Relaxed crystal structures

RbNbB2O6 (Pmn21), relaxed in HSE06:
{"group": "Pmn2_1", "cell": {"a": 7.481, "b": 3.987, "c": 9.566}, "sites": [["Rb", "2a", 0, -0.0373, 0], ["Nb", "2a", 0, 0.657, 0.3934], ["B", "4b", 0.1648, 0.4869, 0.6812], ["O", "2a", 0, 0.1018, 0.394], ["O", "2a", 0, 0.4618, 0.7487], ["O", "4b", 0.1799, 0.5943, 0.548], ["O", "4b", 0.19, 0.6078, 0.2554]]}

LiNb(BO3)2 (R-3), relaxed in HSE06:
{"group": "R-3", "cell": {"a": 4.776, "c": 15.113}, "sites": [["Li", "3a", 0, 0, 0], ["Nb", "3b", 0, 0, 0.5], ["B", "6c", 0, 0, 0.2442], ["O", "18f", 0.267, -0.0365, 0.2433]]}

MgSi(BO3)2 (R-3), relaxed in HSE06:
{"group": "R-3", "cell": {"a": 4.479, "c": 14.136}, "sites": [["Mg", "3a", 0, 0, 0], ["Si", "3b", 0, 0, 0.5], ["B", "6c", 0, 0, 0.2382], ["O", "18f", 0.2867, -0.0359, 0.241]]}

GaAl(BO3)2 (P2/c), relaxed in HSE06:
{"group": "P2/c", "cell": {"a": 5.345, "b": 4.513, "c": 7.002, "beta": 102.73}, "sites": [["Ga", "2a", 0, 0, 0], ["Al", "2b", 0.5, 0.5, 0], ["B", "2f", 0.5, -0.002, 0.25], ["B", "2e", 0, 0.5016, 0.75], ["O", "2f", 0.5, 0.3028, 0.25], ["O", "2e", 0, 0.8055, 0.75], ["O", "4g", 0.6461, 0.8419, 0.4035], ["O", "4g", 0.158, 0.3536, 0.9007]]}

GaAl(BO3)2 (R32), relaxed in HSE06:
{"group": "R32", "cell": {"a": 4.512, "c": 28.019}, "sites": [["Ga", "6c", 0, 0, 0.3762], ["Al", "6c", 0, 0, 0.1261], ["B", "3a", 0, 0, 0], ["B", "3b", 0, 0, 0.5], ["B", "6c", 0, 0, 0.2479], ["O", "9d", 0.6967, 0, 0], ["O", "9e", 0.6944, 0, 0.5], ["O", "18f", 0.3093, 0.0101, 0.248]]}
